Relaxed structures from a DFT study of an O vacancy near the interface of amorphous HfO2 on amorphous Al2O3

They can include metastable forms and reference structures, such as a clean host or a free molecule. Learned potentials proposed many of the starting structures, and made any amorphous part.

A reaction's end (Al52H2Hf40O157, charge +2), relaxed in r2SCAN:
251
Lattice="11 0 0 0 11 0 0 0 23.3476" pbc="T T T"
Al 3.278 7.176 0.034
O 0.728 4.53 0.17
Hf 0.022 6.555 0.268
Hf 1.169 9.496 0.327
Hf 4.664 2.312 0.441
O 2.405 0.168 0.546
O 9.635 3.106 0.547
O 3.728 5.465 0.535
O 7.05 7.261 0.686
Hf 8.139 1.859 0.851
Hf 4.466 10.01 0.994
Hf 8.016 8.952 1.108
O 1.715 7.613 1.182
O 9.968 8.185 1.171
O 4.379 7.832 1.351
O 8.525 10.979 1.51
O 7.457 4.964 1.576
O 0.935 1.92 1.663
Hf 5.34 5.821 1.821
O 5.036 3.755 1.947
O 6.247 9.816 1.858
O 4.383 1.14 2.01
O 10.156 5.616 2.03
Hf 0.031 3.739 2.14
O 0.821 9.848 2.339
Hf 2.265 0.68 2.721
O 7.038 1.772 2.667
O 3.394 9.911 2.701
O 1.645 4.384 2.976
Hf 2.858 7.96 3.074
Hf 10.625 8.299 3.136
O 8.37 9.011 3.194
Hf 8.41 5.228 3.302
O 3.887 6.254 3.338
Hf 7.279 10.868 3.396
O 9.49 3.439 3.527
O 6.563 6.407 3.506
Hf 5.2 2.583 3.626
O 1.129 7.131 3.654
O 3.375 1.782 4.083
O 9.368 6.916 4.171
O 7.008 3.954 4.338
O 1.129 0.815 4.385
O 8.875 0.512 4.49
Hf 2.534 5.097 4.543
O 4.431 4.178 4.57
Hf 7.413 7.882 4.719
O 6.359 9.706 4.863
Hf 8.284 2.469 4.996
O 3.114 8.356 5.026
O 10.717 9.097 4.974
O 6.334 1.497 5.105
Hf 10.659 0.042 5.437
O 1.767 3.438 5.474
Hf 5.705 5.479 5.54
O 7.71 5.999 5.773
O 5.664 7.481 5.823
O 4.051 0.135 6.012
Hf 2.507 1.539 5.976
O 1.275 6.03 5.984
Hf 4.548 9.172 6.04
O 9.982 5.013 6.147
Hf 10.431 7.117 6.074
O 10.202 2.018 6.191
O 8.562 8.486 6.218
O 3.783 5.545 6.609
O 4.142 2.669 6.77
O 1.314 10.959 6.765
O 8.033 3.121 6.856
Hf 0.53 3.957 6.941
Hf 5.486 1.138 7.126
O 0.774 8.175 7.334
O 7.546 0.737 7.417
O 9.776 10.578 7.395
O 6.212 4.929 7.48
Hf 8.344 5.042 7.481
Hf 7.795 9.748 7.478
Hf 2.417 6.871 7.586
O 5.752 9.99 7.709
O 1.6 2.319 7.798
O 9.552 6.825 7.876
O 3.611 8.573 7.851
Hf 9.243 1.672 8.021
Hf 4.504 4.115 8.183
O 1.484 5.117 8.274
Hf 0.597 9.937 8.306
O 10.017 3.605 8.416
O 3.825 0.615 8.62
O 5.679 2.478 8.718
O 3.971 5.905 9.24
O 8.224 9.061 9.246
O 10.877 0.815 9.356
Hf 4.245 9.763 9.433
Hf 2.298 1.575 9.548
O 3.074 3.5 9.642
O 8.454 5.431 9.607
O 1.792 7.162 9.625
O 8.188 2.264 9.731
Hf 9.406 7.369 9.838
O 2.076 10.184 9.769
O 10.706 9.064 10.018
O 5.738 8.347 10.083
Hf 2.027 5.15 10.211
Hf 9.339 3.72 10.348
O 5.856 10.926 10.423
Hf 5.769 2.03 10.654
O 0.47 3.972 10.682
O 5.701 4.082 10.873
Hf 4.721 6.813 10.852
Hf 7.251 9.584 11.001
O 3.836 1.606 11.14
O 10.802 6.692 11.238
Hf 1.374 8.403 11.183
O 3.503 8.531 11.169
Hf 10.556 0.255 11.307
O 8.301 7.756 11.444
O 1.335 1.471 11.526
O 8.561 0.047 11.633
O 9.915 2.309 11.813
O 3.129 5.832 11.89
Al 6.724 4.636 12.143
Al 0.578 3.073 12.226
O 8.595 4.66 12.155
O 6.222 6.363 12.152
O 6.901 2.26 12.433
O 0.453 9.818 12.395
Al 10.106 5.842 12.597
Al 2.903 1.466 12.662
H 3.712 8.468 12.827
H 1.522 7.404 12.917
O 6.924 9.099 12.945
Al 8.56 1.456 12.998
Al 7.468 7.352 13.016
O 0.184 4.608 13.212
O 2.056 2.994 13.331
O 2.454 10.862 13.488
O 10.198 0.734 13.607
O 4.562 1.143 13.563
Al 2.914 6.384 13.59
O 3.714 8.026 13.715
O 8.917 6.444 13.768
O 6.682 4.406 13.932
Al 6.078 1.889 14.045
Al 0.655 10.692 14.074
O 8.88 2.802 14.241
Al 8.447 4.507 14.207
O 7.299 0.607 14.286
Al 3.975 10.669 14.367
O 4.455 5.802 14.456
Al 6.976 9.89 14.523
Al 1.458 4.085 14.732
O 6.759 7.282 14.76
Al 4.998 7.603 14.93
Al 10.352 2.075 15.049
O 1.975 5.82 15.012
O 5.275 9.591 14.958
O 0.956 1.201 15.185
Al 5.457 4.603 15.223
O 10.946 9.64 15.297
O 5.447 2.788 15.507
O 10.902 3.755 15.577
O 8.257 9.237 15.565
O 3.474 0.199 15.928
O 8.486 5.132 15.896
Al 8.246 7.363 15.854
O 2.529 3.309 16.016
Al 2.319 1.516 16.178
O 9.989 7.088 16.265
O 9.63 1.198 16.362
Al 9.324 10.418 16.423
Al 10.294 5.215 16.532
O 4.329 7.406 16.551
Al 0.074 8.453 16.575
Al 2.341 6.32 16.784
O 5.891 4.958 16.942
O 1.673 7.968 17.177
Al 5.603 2.435 17.3
Al 4.305 10.539 17.335
Al 7.658 4.751 17.433
O 0.805 5.566 17.366
O 7.328 2.923 17.483
O 7.385 7.196 17.453
O 8.022 0.011 17.647
Al 8.561 1.681 17.646
Al 5.624 7.653 17.743
O 10.33 9.682 17.698
O 5.461 0.781 17.782
Al 2.601 3.522 17.832
O 2.575 1.673 17.876
O 3.254 5.286 17.922
O 5.486 9.372 17.937
O 9.658 4.495 18.063
O 2.839 10.184 18.26
O 4.441 3.251 18.462
Al 4.944 5.051 18.523
Al 2.092 8.7 18.735
Al 6.763 10.401 18.687
O 1.227 3.629 18.982
Al 0.208 5.101 19.058
O 9.186 2.102 19.209
O 7.635 5.202 19.154
O 5.367 6.675 19.165
Al 7.965 7.081 19.299
Al 10.676 10.427 19.281
Al 2.614 0.601 19.378
O 7.512 8.942 19.484
O 0.797 0.738 19.566
O 9.677 7.048 19.57
Al 8.851 3.91 19.659
O 0.697 9.073 19.753
O 3.084 7.967 19.947
O 1.1 6.356 19.974
O 6.728 0.473 20.192
Al 0.94 2.413 20.24
O 5.341 4.517 20.313
O 2.696 2.058 20.416
Al 3.956 3.265 20.438
O 9.428 10.795 20.437
Al 10.98 7.642 20.508
Al 8.284 1.326 20.595
O 10.329 4.266 20.59
O 3.78 10.699 20.554
Al 2.675 6.364 20.8
O 7.861 3.106 20.92
Al 5.726 6.166 21.024
O 2.957 4.588 21.135
O 7.253 7.069 21.056
Al 7.218 8.816 21.212
Al 3.97 8.931 21.172
Al 5.283 0.359 21.299
O 5.064 2.3 21.445
O 5.631 9.427 21.6
Al 6.386 3.542 21.683
O 4.301 7.008 21.739
O 0.425 2.435 21.951
O 0.066 8.148 22.225
Al 9.526 10.651 22.183
O 8.491 1.054 22.363
Al 10.349 3.891 22.392
O 6.367 5.15 22.448
O 1.906 6.377 22.441
O 8.356 9.345 22.47
O 9.419 5.57 22.734
O 3.088 8.989 22.793
Al 2.475 4.586 22.912
O 0.074 10.981 22.906
O 5.154 0.425 23.069
O 2.793 2.821 23.244
Al 1.32 1.555 23.275
O 6.607 2.75 23.327
Al 7.759 5.777 23.343

A reaction's end (Al52H2Hf40O157, charge +2), relaxed in r2SCAN:
251
Lattice="11 0 0 0 11 0 0 0 23.3476" pbc="T T T"
Al 3.289 7.15 0.019
O 0.735 4.511 0.146
Hf 0.037 6.547 0.22
Hf 1.174 9.468 0.33
Hf 4.667 2.305 0.455
O 9.649 3.095 0.511
O 3.732 5.438 0.525
O 2.404 0.142 0.559
O 7.107 7.28 0.643
Hf 8.158 1.847 0.831
Hf 4.478 9.984 0.986
O 10.047 8.225 1.135
Hf 8.065 8.957 1.079
O 1.739 7.579 1.154
O 4.394 7.81 1.339
O 7.452 4.972 1.548
O 8.558 10.987 1.515
O 0.93 1.909 1.648
Hf 5.324 5.807 1.832
O 6.283 9.815 1.795
O 4.378 1.15 2.027
O 5.037 3.756 1.958
O 10.174 5.645 2.014
Hf 0.033 3.739 2.124
O 0.885 9.78 2.365
Hf 2.262 0.667 2.723
O 7.033 1.775 2.661
O 3.442 9.914 2.707
O 1.638 4.358 2.986
Hf 2.857 7.971 3.055
Hf 10.64 8.221 3.137
O 8.383 8.991 3.165
Hf 8.4 5.234 3.267
O 3.881 6.263 3.343
Hf 7.297 10.869 3.347
O 9.485 3.456 3.512
O 6.569 6.417 3.495
Hf 5.172 2.596 3.65
O 1.163 7.064 3.636
O 3.337 1.811 4.083
O 9.352 6.897 4.194
O 7.016 4 4.339
O 1.086 0.847 4.362
O 8.834 0.542 4.503
Hf 2.481 5.146 4.55
O 4.406 4.202 4.584
Hf 7.383 7.905 4.705
O 6.319 9.729 4.779
O 10.703 9.096 4.937
Hf 8.258 2.506 5.017
O 3.064 8.392 5.005
O 6.302 1.577 5.155
Hf 10.623 0.047 5.413
O 1.718 3.487 5.509
Hf 5.671 5.519 5.553
O 7.664 6.062 5.845
O 5.612 7.523 5.769
O 4.015 0.191 6.007
Hf 2.459 1.578 5.974
O 1.202 6.073 6.002
Hf 4.51 9.227 5.992
Hf 10.335 7.146 6.131
O 10.155 2.053 6.216
O 9.925 5.047 6.238
O 8.522 8.537 6.207
O 3.736 5.611 6.61
O 1.269 10.997 6.738
O 4.072 2.72 6.79
O 7.987 3.171 6.882
Hf 0.489 3.983 6.989
Hf 5.439 1.205 7.155
O 0.698 8.226 7.331
O 9.725 10.618 7.346
O 7.488 0.78 7.496
O 6.146 4.983 7.507
Hf 8.272 5.083 7.546
Hf 7.762 9.788 7.498
Hf 2.342 6.933 7.575
O 5.717 10.013 7.653
O 1.551 2.336 7.848
O 3.557 8.621 7.809
O 9.454 6.874 7.939
Hf 9.186 1.72 8.044
Hf 4.423 4.183 8.188
O 1.502 5.132 8.286
Hf 0.532 10.006 8.296
O 9.966 3.636 8.494
O 3.818 0.671 8.599
O 5.619 2.572 8.738
O 10.69 0.823 9.346
O 3.946 5.97 9.315
O 8.206 9.154 9.274
Hf 4.215 9.813 9.377
Hf 2.343 1.64 9.578
O 1.693 7.196 9.607
O 3.058 3.577 9.702
O 8.418 5.463 9.72
O 2.01 10.304 9.725
O 8.118 2.329 9.817
Hf 9.377 7.434 9.901
O 10.7 9.056 9.972
O 5.713 8.421 10.051
Hf 1.997 5.233 10.246
O 5.84 10.994 10.335
Hf 9.305 3.77 10.425
Hf 5.837 2.089 10.679
O 0.437 4.054 10.725
Hf 4.636 6.976 10.89
O 5.773 4.096 10.985
O 3.437 8.645 11.021
Hf 7.176 9.659 11.008
O 3.868 1.664 11.164
Hf 1.359 8.474 11.17
Hf 10.482 0.35 11.289
O 10.754 6.775 11.333
O 1.308 1.513 11.474
O 8.224 7.862 11.451
O 8.505 0.082 11.676
O 9.916 2.35 11.899
O 2.998 6.074 11.945
Al 0.574 3.123 12.24
Al 6.689 4.841 12.205
O 6.159 6.516 12.184
O 0.311 9.843 12.319
O 8.586 4.774 12.358
O 6.822 2.094 12.556
Al 2.913 1.389 12.651
Al 10.082 5.977 12.748
Al 7.422 7.505 13.033
O 6.785 9.211 12.976
Al 8.448 1.315 13.127
H 1.425 7.615 13.051
O 2.018 2.943 13.348
O 0.183 4.687 13.264
O 2.333 10.816 13.341
O 4.503 0.8 13.543
O 10.119 0.631 13.688
Al 2.884 6.661 13.665
O 8.954 6.855 13.826
O 6.635 4.478 13.947
O 3.657 8.305 13.962
Al 0.656 10.686 13.975
Al 5.924 1.641 14.076
Al 8.363 4.298 14.214
Al 3.786 10.216 14.238
O 8.832 2.664 14.31
H 0.624 8.449 14.29
O 4.436 5.892 14.43
O 7.258 0.51 14.453
Al 6.92 9.789 14.648
Al 1.464 4.104 14.711
O 6.724 7.421 14.78
O 1.981 5.854 15.025
Al 4.941 7.618 15.02
O 0.466 9.145 14.964
Al 10.342 1.982 15.084
O 0.889 1.033 15.24
Al 5.364 4.59 15.181
O 5.283 9.604 15.314
O 5.36 2.747 15.427
O 10.911 3.669 15.558
O 8.356 9.224 15.583
Al 8.34 7.274 15.703
O 8.522 5.127 15.793
O 3.321 10.99 15.775
O 2.522 3.252 15.96
Al 2.345 1.412 16.095
O 10.052 7.029 16.27
O 9.554 1.167 16.406
Al 10.331 5.147 16.506
O 4.308 7.329 16.645
Al 0.131 8.368 16.578
Al 9.076 10.46 16.593
Al 2.386 6.273 16.807
O 5.866 4.958 16.881
Al 4.424 10.34 17.026
Al 5.575 2.368 17.226
O 1.695 7.892 17.211
O 0.842 5.469 17.349
O 7.284 2.949 17.422
Al 7.646 4.833 17.382
O 7.45 7.075 17.397
O 10.432 9.76 17.476
O 5.443 0.687 17.608
Al 8.515 1.748 17.668
Al 5.681 7.574 17.744
O 7.977 0.055 17.806
O 2.624 1.619 17.784
Al 2.599 3.449 17.786
O 3.264 5.201 17.935
O 9.635 4.482 18.02
O 5.532 9.28 17.97
O 2.987 10.111 18.163
O 4.481 3.188 18.43
Al 4.965 4.986 18.502
Al 2.188 8.688 18.698
Al 6.688 10.363 18.75
O 1.224 3.54 18.96
Al 0.234 5.03 19.043
O 7.626 5.181 19.139
O 9.181 2.128 19.207
O 5.398 6.613 19.164
Al 10.731 10.414 19.187
Al 2.741 0.534 19.252
Al 7.99 7.048 19.293
O 0.895 0.663 19.487
O 9.696 7.057 19.526
O 7.532 8.909 19.49
O 0.705 9.026 19.614
Al 8.839 3.92 19.65
O 1.119 6.302 19.944
O 3.091 7.935 19.96
O 6.71 0.475 20.199
Al 1.03 2.304 20.205
O 2.776 1.985 20.334
O 5.356 4.471 20.298
Al 3.986 3.228 20.414
Al 0.022 7.617 20.446
O 9.486 10.798 20.36
O 3.822 10.644 20.523
Al 8.29 1.32 20.578
O 10.311 4.302 20.567
Al 2.69 6.321 20.778
O 7.871 3.096 20.927
Al 5.742 6.126 21.004
O 2.968 4.54 21.116
O 7.279 7.024 21.054
Al 7.241 8.769 21.223
Al 4.001 8.894 21.171
Al 5.277 0.344 21.314
O 5.071 2.279 21.458
O 5.661 9.4 21.621
Al 6.391 3.515 21.687
O 4.324 6.975 21.729
O 0.459 2.411 21.895
Al 9.576 10.632 22.109
O 0.105 8.134 22.163
O 8.525 1.023 22.336
Al 10.367 3.876 22.349
O 6.368 5.126 22.438
O 1.922 6.346 22.414
O 8.411 9.334 22.431
O 9.43 5.562 22.72
O 3.103 8.969 22.786
Al 2.484 4.557 22.892
O 0.101 10.965 22.879
O 5.133 0.416 23.074
O 2.796 2.791 23.231
Al 1.323 1.531 23.265
O 6.614 2.725 23.33
Al 7.763 5.777 23.31

A reaction's end (Al52H2Hf40O157, charge +2), relaxed in r2SCAN:
251
Lattice="11 0 0 0 11 0 0 0 23.3476" pbc="T T T"
Al 7.787 5.717 0.006
Al 3.298 7.16 0.05
O 0.754 4.502 0.157
Hf 0.049 6.537 0.275
Hf 1.19 9.481 0.329
Hf 4.692 2.252 0.44
O 9.67 3.071 0.513
O 3.756 5.45 0.542
O 2.43 0.142 0.565
O 7.09 7.233 0.643
Hf 8.169 1.829 0.81
Hf 4.479 9.982 1.037
Hf 8.036 8.926 1.069
O 1.746 7.603 1.201
O 10.02 8.208 1.151
O 4.402 7.834 1.364
O 8.584 10.966 1.473
O 7.475 4.959 1.605
O 0.97 1.916 1.668
Hf 5.363 5.806 1.838
O 6.301 9.816 1.8
O 5.055 3.73 1.94
O 4.409 1.103 2.027
O 10.171 5.603 2.018
Hf 0.037 3.732 2.136
O 0.854 9.894 2.329
O 7.056 1.76 2.615
Hf 2.325 0.71 2.753
O 3.426 9.901 2.793
O 1.659 4.383 2.967
Hf 2.858 7.965 3.146
Hf 10.609 8.423 3.135
O 8.418 9.035 3.161
Hf 8.444 5.266 3.342
O 3.878 6.257 3.314
Hf 7.36 10.884 3.35
O 9.529 3.468 3.544
O 6.575 6.442 3.502
Hf 5.28 2.603 3.636
O 1.095 7.244 3.703
O 3.439 1.861 4.113
O 9.413 6.988 4.162
O 7.064 3.962 4.346
O 1.23 0.863 4.422
O 8.934 0.547 4.47
Hf 2.616 5.028 4.513
O 4.522 4.215 4.567
Hf 7.454 7.925 4.724
O 6.296 9.717 4.677
Hf 8.369 2.499 5.044
O 10.735 9.189 4.992
O 6.429 1.545 5.147
O 3.183 8.246 5.174
Hf 10.73 0.143 5.46
O 1.809 3.493 5.544
Hf 5.787 5.51 5.581
O 7.8 6.018 5.693
O 1.425 6.049 5.949
O 5.743 7.533 5.868
O 4.137 0.242 6.042
Hf 10.57 7.213 6.042
Hf 4.657 9.289 5.986
Hf 2.602 1.642 6.065
O 10.13 5.135 6.138
O 10.243 2.068 6.161
O 8.528 8.634 6.216
O 3.916 5.571 6.642
O 1.401 0.065 6.81
O 4.284 2.817 6.89
O 8.126 3.214 6.891
Hf 0.694 4.228 7.061
Hf 5.621 1.277 7.151
O 0.952 8.226 7.262
Hf 2.681 6.992 7.37
O 9.886 10.638 7.399
O 7.703 0.853 7.517
O 6.35 5.057 7.511
Hf 8.465 5.147 7.476
Hf 7.919 9.859 7.59
O 5.864 10.115 7.627
O 1.592 2.491 7.829
O 9.616 6.986 7.832
O 3.703 8.714 7.856
Hf 9.416 1.83 8.059
Hf 0.63 9.951 8.291
O 10.097 3.84 8.409
Hf 4.762 4.191 8.417
O 1.492 5.602 8.41
O 3.866 0.851 8.627
O 5.918 2.511 8.795
O 3.976 6.11 9.3
O 10.977 0.851 9.357
O 8.413 9.255 9.376
Hf 4.36 10.005 9.359
O 8.418 5.53 9.528
Hf 2.227 1.746 9.587
O 3.185 3.61 9.624
O 2.129 10.39 9.688
Hf 9.475 7.378 9.849
O 0.054 8.726 9.882
O 8.82 2.222 9.979
O 5.796 8.461 10.018
O 5.961 0.032 10.284
Hf 2.153 5.309 10.296
O 0.808 3.804 10.533
Hf 9.549 4.073 10.497
O 5.614 4.058 10.742
O 2.182 7.356 10.672
Hf 5.616 2.008 10.755
Hf 4.456 7.263 10.921
O 10.548 6.056 11.017
Hf 7.247 9.619 11.047
O 3.746 1.557 11.21
O 3.746 9.201 11.206
Hf 10.177 0.865 11.263
Hf 1.614 9.182 11.268
O 8.38 7.864 11.488
O 1.304 1.444 11.568
O 8.271 0.266 11.76
O 8.216 4.448 12.032
Al 6.472 4.793 12.034
O 10.171 2.712 12.1
O 3.344 5.686 12.059
O 6.066 6.534 12.073
O 10.958 10.141 12.118
Al 0.87 3.188 12.191
O 6.456 2.05 12.638
Al 2.771 1.225 12.683
Al 10.575 6.221 12.774
Al 7.446 7.342 12.957
O 6.823 9.097 12.987
O 0.618 4.793 13.144
H 0.569 7.469 13.203
O 2.131 10.395 13.186
Al 8.101 1.311 13.304
O 2.239 2.916 13.334
O 4.223 0.632 13.635
Al 3.159 6.333 13.634
O 8.947 6.302 13.585
O 9.797 0.722 13.71
O 6.531 4.545 13.837
O 3.591 8.056 13.891
Al 0.304 10.668 13.878
Al 8.31 4.512 13.963
Al 5.623 1.531 14.138
Al 3.595 9.986 14.228
O 8.606 2.791 14.287
O 6.998 0.454 14.509
Al 1.477 3.937 14.662
O 4.417 5.763 14.684
Al 6.833 9.693 14.656
H 1.133 6.368 14.839
O 6.727 7.289 14.753
O 0.88 1.209 14.859
Al 10.183 2.086 14.917
O 1.974 5.91 15.025
Al 4.931 7.537 15.079
Al 5.467 4.493 15.211
O 10.841 9.627 15.232
O 5.149 9.442 15.254
O 5.255 2.712 15.433
O 10.825 3.775 15.364
O 8.225 9.149 15.61
O 8.419 5.162 15.807
O 3.072 10.764 15.76
Al 8.209 7.26 15.87
Al 2.201 1.31 16.03
O 2.433 3.199 15.973
O 10.012 7.041 16.166
O 9.674 1.192 16.348
Al 9.302 10.397 16.368
Al 10.248 5.153 16.455
Al 0.041 8.452 16.54
O 4.226 7.318 16.715
O 5.877 4.865 16.922
Al 2.399 6.317 16.954
Al 4.302 10.281 17.033
Al 5.545 2.315 17.212
O 1.617 7.928 17.186
O 0.796 5.495 17.29
O 5.342 0.64 17.424
O 7.274 2.827 17.382
Al 7.654 4.648 17.362
O 7.352 7.129 17.469
Al 8.543 1.637 17.592
O 8.005 10.971 17.6
O 2.524 1.532 17.726
O 10.32 9.668 17.655
Al 2.573 3.363 17.787
Al 5.602 7.573 17.837
O 3.242 5.133 17.949
O 9.628 4.396 17.962
O 5.491 9.283 17.991
O 2.928 10.075 18.212
O 4.447 3.116 18.428
Al 4.959 4.918 18.514
Al 2.095 8.674 18.735
Al 6.798 10.283 18.657
O 1.181 3.53 18.918
Al 0.194 5.036 19.011
O 7.633 5.112 19.091
O 9.155 2.054 19.159
O 5.327 6.548 19.196
Al 2.676 0.511 19.267
Al 8.006 6.983 19.272
Al 10.678 10.376 19.251
O 0.842 0.644 19.527
O 9.729 6.903 19.497
O 7.605 8.872 19.463
Al 8.841 3.841 19.622
O 0.668 8.998 19.715
O 1.135 6.266 19.937
O 3.072 7.914 19.948
O 6.693 0.439 20.089
Al 0.975 2.314 20.196
O 2.734 1.999 20.285
O 5.361 4.416 20.304
Al 3.971 3.197 20.434
O 9.436 10.772 20.402
Al 8.261 1.272 20.545
O 10.309 4.229 20.546
Al 0.001 7.548 20.477
O 3.767 10.645 20.546
Al 2.696 6.308 20.802
O 7.856 3.044 20.889
Al 5.733 6.093 21.017
O 7.271 6.994 21
O 2.98 4.529 21.139
Al 7.249 8.739 21.182
Al 3.981 8.886 21.16
Al 5.282 0.292 21.271
O 5.067 2.228 21.45
O 5.664 9.379 21.518
Al 6.393 3.482 21.669
O 4.324 6.966 21.735
O 0.478 2.405 21.913
Al 9.543 10.622 22.15
O 0.074 8.08 22.189
O 8.472 1.002 22.32
Al 10.388 3.869 22.357
O 6.404 5.096 22.43
O 1.934 6.348 22.442
O 8.382 9.3 22.432
O 9.448 5.536 22.726
O 3.112 8.963 22.793
Al 2.508 4.557 22.92
O 0.093 10.952 22.878
O 5.152 0.354 23.054
O 2.828 2.785 23.237
Al 1.346 1.534 23.281
O 6.618 2.712 23.314
